Relaxed surfaces of NiPd4 (I4/m)

Miller indices refer to the conventional cell with roughly a = 6.1 Å, c = 3.8 Å. A slab's termination, or an adsorbate's site, needn't be the most stable one. Unless it was free, the lattice is the bulk crystal's, which may come from another functional.

A (121) slab (16 Ni and 64 Pd atoms, net moment 36.7 μB), relaxed in RPBE:
80
Lattice="7.323 0 0 1.0513 18.1326 0 0 0 21.1016" pbc="T T F"
Pd 6.766 1.507 7.133
Pd 5.198 6.04 7.133
Pd 3.63 10.573 7.133
Pd 2.062 15.106 7.133
Pd 4.195 0.605 7.161
Pd 2.119 2.463 7.162
Pd 7.308 4.23 7.165
Pd 2.627 5.138 7.161
Pd 0.551 6.996 7.162
Pd 5.74 8.763 7.165
Pd 1.059 9.671 7.161
Pd 6.306 11.529 7.162
Pd 4.172 13.296 7.165
Pd 6.814 14.205 7.161
Pd 4.738 16.062 7.162
Pd 2.604 17.829 7.165
Ni 4.714 3.328 7.319
Ni 3.146 7.861 7.319
Ni 1.578 12.394 7.319
Ni 7.333 16.927 7.319
Pd 5.748 0.292 9.439
Pd 1.052 1.215 9.439
Pd 3.644 2.107 9.414
Pd 6.292 3.057 9.444
Ni 1.573 3.926 9.417
Pd 4.18 4.825 9.439
Pd 6.807 5.748 9.439
Pd 2.076 6.64 9.414
Pd 4.724 7.59 9.444
Ni 7.328 8.46 9.417
Pd 2.612 9.359 9.439
Pd 5.239 10.281 9.439
Pd 7.831 11.173 9.414
Pd 3.156 12.123 9.444
Ni 5.76 12.993 9.417
Pd 1.045 13.892 9.439
Pd 3.671 14.814 9.439
Pd 6.263 15.706 9.414
Pd 1.588 16.656 9.444
Ni 4.192 17.526 9.417
Ni 7.318 0.003 11.685
Pd 2.599 0.873 11.658
Pd 5.247 1.822 11.688
Pd 0.516 2.714 11.663
Pd 3.143 3.637 11.663
Ni 5.75 4.536 11.685
Pd 1.031 5.406 11.658
Pd 3.679 6.355 11.688
Pd 6.271 7.247 11.663
Pd 1.575 8.17 11.663
Ni 4.183 9.069 11.685
Pd 6.786 9.939 11.658
Pd 2.111 10.889 11.688
Pd 4.704 11.781 11.663
Pd 7.33 12.703 11.663
Ni 2.615 13.602 11.685
Pd 5.218 14.472 11.658
Pd 7.866 15.422 11.688
Pd 3.136 16.314 11.663
Pd 5.762 17.236 11.663
Ni 4.177 0.601 13.782
Ni 2.609 5.135 13.782
Ni 1.041 9.668 13.782
Ni 6.796 14.201 13.782
Pd 6.772 1.467 13.94
Pd 4.696 3.324 13.941
Pd 7.338 4.233 13.936
Pd 5.204 6 13.94
Pd 3.128 7.857 13.941
Pd 5.77 8.766 13.936
Pd 3.636 10.533 13.94
Pd 1.56 12.39 13.941
Pd 4.202 13.299 13.936
Pd 2.068 15.066 13.94
Pd 7.315 16.924 13.941
Pd 2.634 17.832 13.936
Pd 2.125 2.422 13.968
Pd 0.557 6.955 13.968
Pd 6.312 11.488 13.968
Pd 4.744 16.022 13.968

A (121) slab with H added as an adsorbate (1 H, 16 Ni and 64 Pd atoms, net moment 36.3 μB), relaxed in RPBE with the first 40 atoms held:
81
Lattice="7.323 0 0 1.0513 18.1326 0 0 0 21.1016" pbc="T T F"
Pd 4.195 0.605 5.911
Pd 6.766 1.507 5.883
Pd 2.119 2.463 5.912
Pd 7.308 4.23 5.915
Pd 2.627 5.138 5.911
Pd 5.198 6.04 5.883
Pd 0.551 6.996 5.912
Pd 5.74 8.763 5.915
Pd 1.059 9.671 5.911
Pd 3.63 10.573 5.883
Pd 6.306 11.529 5.912
Pd 4.172 13.296 5.915
Pd 6.814 14.205 5.911
Pd 2.062 15.106 5.883
Pd 4.738 16.062 5.912
Pd 2.604 17.829 5.915
Ni 4.714 3.328 6.069
Ni 3.146 7.861 6.069
Ni 1.578 12.394 6.069
Ni 7.333 16.927 6.069
Pd 5.748 0.292 8.189
Pd 1.052 1.215 8.189
Pd 3.644 2.107 8.164
Pd 6.292 3.057 8.194
Ni 1.573 3.926 8.167
Pd 4.18 4.825 8.189
Pd 6.807 5.748 8.189
Pd 2.076 6.64 8.164
Pd 4.724 7.59 8.194
Ni 7.328 8.46 8.167
Pd 2.612 9.359 8.189
Pd 5.239 10.281 8.189
Pd 7.831 11.173 8.164
Pd 3.156 12.123 8.194
Ni 5.76 12.993 8.167
Pd 1.045 13.892 8.189
Pd 3.671 14.814 8.189
Pd 6.263 15.706 8.164
Pd 1.588 16.656 8.194
Ni 4.192 17.526 8.167
Ni 7.32 0.001 10.435
Pd 2.602 0.87 10.408
Pd 5.251 1.818 10.439
Pd 0.52 2.715 10.413
Pd 3.147 3.636 10.414
Ni 5.754 4.534 10.435
Pd 1.035 5.405 10.409
Pd 3.683 6.354 10.439
Pd 6.275 7.246 10.413
Pd 1.579 8.169 10.415
Ni 4.184 9.068 10.435
Pd 6.786 9.937 10.408
Pd 2.113 10.888 10.438
Pd 4.702 11.781 10.419
Pd 7.331 12.702 10.416
Ni 2.613 13.598 10.44
Pd 5.218 14.47 10.419
Pd 7.869 15.418 10.445
Pd 3.134 16.311 10.424
Pd 5.763 17.232 10.419
Ni 4.181 0.619 12.532
Ni 2.614 5.134 12.533
Ni 1.047 9.66 12.533
Ni 6.811 14.186 12.532
Pd 6.778 1.477 12.692
Pd 2.133 2.431 12.721
Pd 4.704 3.328 12.693
Pd 7.345 4.235 12.69
Pd 5.21 6 12.693
Pd 0.559 6.954 12.722
Pd 3.131 7.846 12.697
Pd 5.772 8.759 12.688
Pd 3.637 10.521 12.69
Pd 6.314 11.471 12.718
Pd 1.554 12.371 12.7
Pd 4.217 13.27 12.729
Pd 2.049 15.073 12.728
Pd 7.325 16.94 12.687
Pd 2.64 17.853 12.692
Pd 4.763 16.035 12.754
H 3.664 14.808 13.517

A (121) slab with H added as an adsorbate (1 H, 16 Ni and 64 Pd atoms, net moment 36.1 μB), relaxed in RPBE with the first 40 atoms held:
81
Lattice="7.323 0 0 1.0513 18.1326 0 0 0 21.1016" pbc="T T F"
Pd 4.195 0.605 5.911
Pd 6.766 1.507 5.883
Pd 2.119 2.463 5.912
Pd 7.308 4.23 5.915
Pd 2.627 5.138 5.911
Pd 5.198 6.04 5.883
Pd 0.551 6.996 5.912
Pd 5.74 8.763 5.915
Pd 1.059 9.671 5.911
Pd 3.63 10.573 5.883
Pd 6.306 11.529 5.912
Pd 4.172 13.296 5.915
Pd 6.814 14.205 5.911
Pd 2.062 15.106 5.883
Pd 4.738 16.062 5.912
Pd 2.604 17.829 5.915
Ni 4.714 3.328 6.069
Ni 3.146 7.861 6.069
Ni 1.578 12.394 6.069
Ni 7.333 16.927 6.069
Pd 5.748 0.292 8.189
Pd 1.052 1.215 8.189
Pd 3.644 2.107 8.164
Pd 6.292 3.057 8.194
Ni 1.573 3.926 8.167
Pd 4.18 4.825 8.189
Pd 6.807 5.748 8.189
Pd 2.076 6.64 8.164
Pd 4.724 7.59 8.194
Ni 7.328 8.46 8.167
Pd 2.612 9.359 8.189
Pd 5.239 10.281 8.189
Pd 7.831 11.173 8.164
Pd 3.156 12.123 8.194
Ni 5.76 12.993 8.167
Pd 1.045 13.892 8.189
Pd 3.671 14.814 8.189
Pd 6.263 15.706 8.164
Pd 1.588 16.656 8.194
Ni 4.192 17.526 8.167
Ni 0 0.001 10.434
Pd 2.602 0.877 10.414
Pd 5.253 1.818 10.436
Pd 0.518 2.718 10.428
Pd 3.15 3.636 10.42
Ni 5.759 4.535 10.433
Pd 1.03 5.405 10.421
Pd 3.68 6.348 10.442
Pd 6.27 7.245 10.414
Pd 1.576 8.168 10.411
Ni 4.182 9.064 10.435
Pd 6.788 9.936 10.409
Pd 2.113 10.886 10.439
Pd 4.705 11.778 10.414
Pd 7.332 12.7 10.414
Ni 2.617 13.599 10.434
Pd 5.221 14.469 10.408
Pd 7.87 15.418 10.439
Pd 3.139 16.315 10.413
Pd 5.766 17.234 10.415
Ni 4.198 0.584 12.531
Ni 1.043 9.668 12.533
Ni 6.8 14.196 12.531
Ni 2.624 5.137 12.553
Pd 6.777 1.446 12.695
Pd 4.734 3.318 12.685
Pd 7.337 4.244 12.746
Pd 5.207 6.001 12.688
Pd 0.55 6.983 12.724
Pd 3.126 7.856 12.692
Pd 5.762 8.767 12.686
Pd 3.638 10.532 12.692
Pd 6.314 11.484 12.721
Pd 1.562 12.385 12.693
Pd 4.206 13.294 12.689
Pd 2.075 15.056 12.69
Pd 4.751 16.013 12.72
Pd 7.324 16.91 12.695
Pd 2.643 17.823 12.688
Pd 2.156 2.391 12.756
H 1.677 3.99 13.438

A (121) slab with H added as an adsorbate (1 H, 16 Ni and 64 Pd atoms, net moment 36.3 μB), relaxed in RPBE with the first 40 atoms held:
81
Lattice="7.323 0 0 1.0513 18.1326 0 0 0 21.1016" pbc="T T F"
Pd 4.195 0.605 5.911
Pd 6.766 1.507 5.883
Pd 2.119 2.463 5.912
Pd 7.308 4.23 5.915
Pd 2.627 5.138 5.911
Pd 5.198 6.04 5.883
Pd 0.551 6.996 5.912
Pd 5.74 8.763 5.915
Pd 1.059 9.671 5.911
Pd 3.63 10.573 5.883
Pd 6.306 11.529 5.912
Pd 4.172 13.296 5.915
Pd 6.814 14.205 5.911
Pd 2.062 15.106 5.883
Pd 4.738 16.062 5.912
Pd 2.604 17.829 5.915
Ni 4.714 3.328 6.069
Ni 3.146 7.861 6.069
Ni 1.578 12.394 6.069
Ni 7.333 16.927 6.069
Pd 5.748 0.292 8.189
Pd 1.052 1.215 8.189
Pd 3.644 2.107 8.164
Pd 6.292 3.057 8.194
Ni 1.573 3.926 8.167
Pd 4.18 4.825 8.189
Pd 6.807 5.748 8.189
Pd 2.076 6.64 8.164
Pd 4.724 7.59 8.194
Ni 7.328 8.46 8.167
Pd 2.612 9.359 8.189
Pd 5.239 10.281 8.189
Pd 7.831 11.173 8.164
Pd 3.156 12.123 8.194
Ni 5.76 12.993 8.167
Pd 1.045 13.892 8.189
Pd 3.671 14.814 8.189
Pd 6.263 15.706 8.164
Pd 1.588 16.656 8.194
Ni 4.192 17.526 8.167
Ni 7.32 -0.001 10.432
Pd 2.602 0.873 10.412
Pd 5.252 1.817 10.446
Pd 0.513 2.711 10.43
Pd 3.143 3.634 10.414
Ni 5.75 4.536 10.431
Pd 1.028 5.402 10.414
Pd 3.68 6.351 10.439
Pd 6.273 7.246 10.412
Pd 1.577 8.167 10.413
Ni 4.185 9.067 10.434
Pd 6.789 9.937 10.407
Pd 2.114 10.886 10.439
Pd 4.706 11.779 10.413
Pd 7.334 12.702 10.414
Ni 2.617 13.6 10.434
Pd 5.221 14.469 10.408
Pd 7.869 15.421 10.438
Pd 3.138 16.313 10.412
Pd 5.765 17.236 10.414
Ni 4.177 0.589 12.531
Ni 2.623 5.149 12.527
Ni 1.047 9.672 12.531
Ni 6.797 14.193 12.531
Pd 6.758 1.455 12.746
Pd 4.69 3.331 12.683
Pd 7.347 4.253 12.742
Pd 5.214 6.005 12.688
Pd 0.562 6.961 12.72
Pd 3.132 7.863 12.691
Pd 5.775 8.767 12.686
Pd 3.642 10.534 12.691
Pd 6.317 11.486 12.72
Pd 1.565 12.388 12.693
Pd 4.206 13.295 12.688
Pd 2.069 15.059 12.69
Pd 4.751 16.014 12.718
Pd 7.318 16.918 12.692
Pd 2.637 17.812 12.682
Pd 2.141 2.406 12.761
H 0.518 2.696 13.53

A (121) slab with O added as an adsorbate (16 Ni, 1 O and 64 Pd atoms, net moment 35.7 μB), relaxed in RPBE with the first 40 atoms held:
81
Lattice="7.323 0 0 1.0513 18.1326 0 0 0 21.1016" pbc="T T F"
Pd 4.195 0.605 5.911
Pd 6.766 1.507 5.883
Pd 2.119 2.463 5.912
Pd 7.308 4.23 5.915
Pd 2.627 5.138 5.911
Pd 5.198 6.04 5.883
Pd 0.551 6.996 5.912
Pd 5.74 8.763 5.915
Pd 1.059 9.671 5.911
Pd 3.63 10.573 5.883
Pd 6.306 11.529 5.912
Pd 4.172 13.296 5.915
Pd 6.814 14.205 5.911
Pd 2.062 15.106 5.883
Pd 4.738 16.062 5.912
Pd 2.604 17.829 5.915
Ni 4.714 3.328 6.069
Ni 3.146 7.861 6.069
Ni 1.578 12.394 6.069
Ni 7.333 16.927 6.069
Pd 5.748 0.292 8.189
Pd 1.052 1.215 8.189
Pd 3.644 2.107 8.164
Pd 6.292 3.057 8.194
Ni 1.573 3.926 8.167
Pd 4.18 4.825 8.189
Pd 6.807 5.748 8.189
Pd 2.076 6.64 8.164
Pd 4.724 7.59 8.194
Ni 7.328 8.46 8.167
Pd 2.612 9.359 8.189
Pd 5.239 10.281 8.189
Pd 7.831 11.173 8.164
Pd 3.156 12.123 8.194
Ni 5.76 12.993 8.167
Pd 1.045 13.892 8.189
Pd 3.671 14.814 8.189
Pd 6.263 15.706 8.164
Pd 1.588 16.656 8.194
Ni 4.192 17.526 8.167
Pd 2.592 0.888 10.431
Pd 5.246 1.815 10.426
Pd 0.509 2.722 10.432
Pd 3.14 3.639 10.415
Ni 5.77 4.535 10.447
Pd 1.023 5.405 10.426
Pd 6.267 7.251 10.41
Pd 1.576 8.17 10.407
Ni 4.179 9.066 10.43
Pd 6.789 9.94 10.407
Pd 2.115 10.888 10.436
Pd 4.707 11.781 10.413
Pd 7.333 12.702 10.413
Ni 2.618 13.6 10.433
Pd 5.219 14.471 10.407
Pd 7.87 15.417 10.435
Pd 3.137 16.32 10.411
Pd 5.763 17.236 10.415
Ni 8.369 18.131 10.429
Pd 3.673 6.34 10.456
Ni 4.184 0.573 12.525
Ni 1.042 9.686 12.532
Ni 6.797 14.195 12.531
Ni 2.674 5.191 12.633
Pd 6.759 1.409 12.68
Pd 4.763 3.314 12.655
Pd 5.224 6.019 12.682
Pd 0.54 7.03 12.714
Pd 3.132 7.877 12.687
Pd 5.756 8.787 12.684
Pd 3.638 10.547 12.691
Pd 6.313 11.495 12.722
Pd 1.56 12.384 12.694
Pd 4.205 13.296 12.688
Pd 2.074 15.049 12.685
Pd 4.744 16.009 12.72
Pd 7.319 16.885 12.697
Pd 2.636 17.81 12.688
Pd 2.168 2.351 12.795
Pd 7.318 4.241 12.802
O 1.795 4.114 13.764

A (121) slab with O added as an adsorbate (16 Ni, 1 O and 64 Pd atoms, net moment 35.7 μB), relaxed in RPBE with the first 40 atoms held:
81
Lattice="7.323 0 0 1.0513 18.1326 0 0 0 21.1016" pbc="T T F"
Pd 4.195 0.605 5.911
Pd 6.766 1.507 5.883
Pd 2.119 2.463 5.912
Pd 7.308 4.23 5.915
Pd 2.627 5.138 5.911
Pd 5.198 6.04 5.883
Pd 0.551 6.996 5.912
Pd 5.74 8.763 5.915
Pd 1.059 9.671 5.911
Pd 3.63 10.573 5.883
Pd 6.306 11.529 5.912
Pd 4.172 13.296 5.915
Pd 6.814 14.205 5.911
Pd 2.062 15.106 5.883
Pd 4.738 16.062 5.912
Pd 2.604 17.829 5.915
Ni 4.714 3.328 6.069
Ni 3.146 7.861 6.069
Ni 1.578 12.394 6.069
Ni 7.333 16.927 6.069
Pd 5.748 0.292 8.189
Pd 1.052 1.215 8.189
Pd 3.644 2.107 8.164
Pd 6.292 3.057 8.194
Ni 1.573 3.926 8.167
Pd 4.18 4.825 8.189
Pd 6.807 5.748 8.189
Pd 2.076 6.64 8.164
Pd 4.724 7.59 8.194
Ni 7.328 8.46 8.167
Pd 2.612 9.359 8.189
Pd 5.239 10.281 8.189
Pd 7.831 11.173 8.164
Pd 3.156 12.123 8.194
Ni 5.76 12.993 8.167
Pd 1.045 13.892 8.189
Pd 3.671 14.814 8.189
Pd 6.263 15.706 8.164
Pd 1.588 16.656 8.194
Ni 4.192 17.526 8.167
Ni 7.321 0 10.434
Pd 2.599 0.866 10.399
Pd 5.248 1.818 10.432
Pd 0.51 2.721 10.436
Pd 3.145 3.639 10.428
Ni 5.758 4.532 10.44
Pd 1.022 5.397 10.407
Pd 3.67 6.351 10.44
Pd 6.274 7.246 10.428
Pd 1.564 8.164 10.42
Ni 4.188 9.073 10.428
Pd 6.79 9.94 10.402
Pd 2.118 10.883 10.441
Pd 4.711 11.785 10.409
Pd 7.338 12.703 10.411
Ni 2.62 13.6 10.434
Pd 5.224 14.47 10.406
Pd 7.873 15.419 10.439
Pd 3.141 16.308 10.41
Pd 5.768 17.232 10.414
Ni 4.197 0.582 12.528
Ni 1.05 9.7 12.533
Ni 6.806 14.199 12.533
Ni 2.698 5.102 12.627
Pd 6.78 1.439 12.689
Pd 2.159 2.352 12.711
Pd 4.736 3.309 12.681
Pd 5.196 6.008 12.679
Pd 3.16 7.931 12.664
Pd 5.787 8.786 12.683
Pd 3.652 10.576 12.695
Pd 6.323 11.5 12.717
Pd 1.566 12.403 12.692
Pd 4.212 13.306 12.688
Pd 2.077 15.066 12.692
Pd 4.752 16.015 12.72
Pd 7.318 16.906 12.697
Pd 2.638 17.807 12.686
Pd 7.328 4.198 12.806
Pd 0.549 7.031 12.82
O 1.366 5.4 13.766
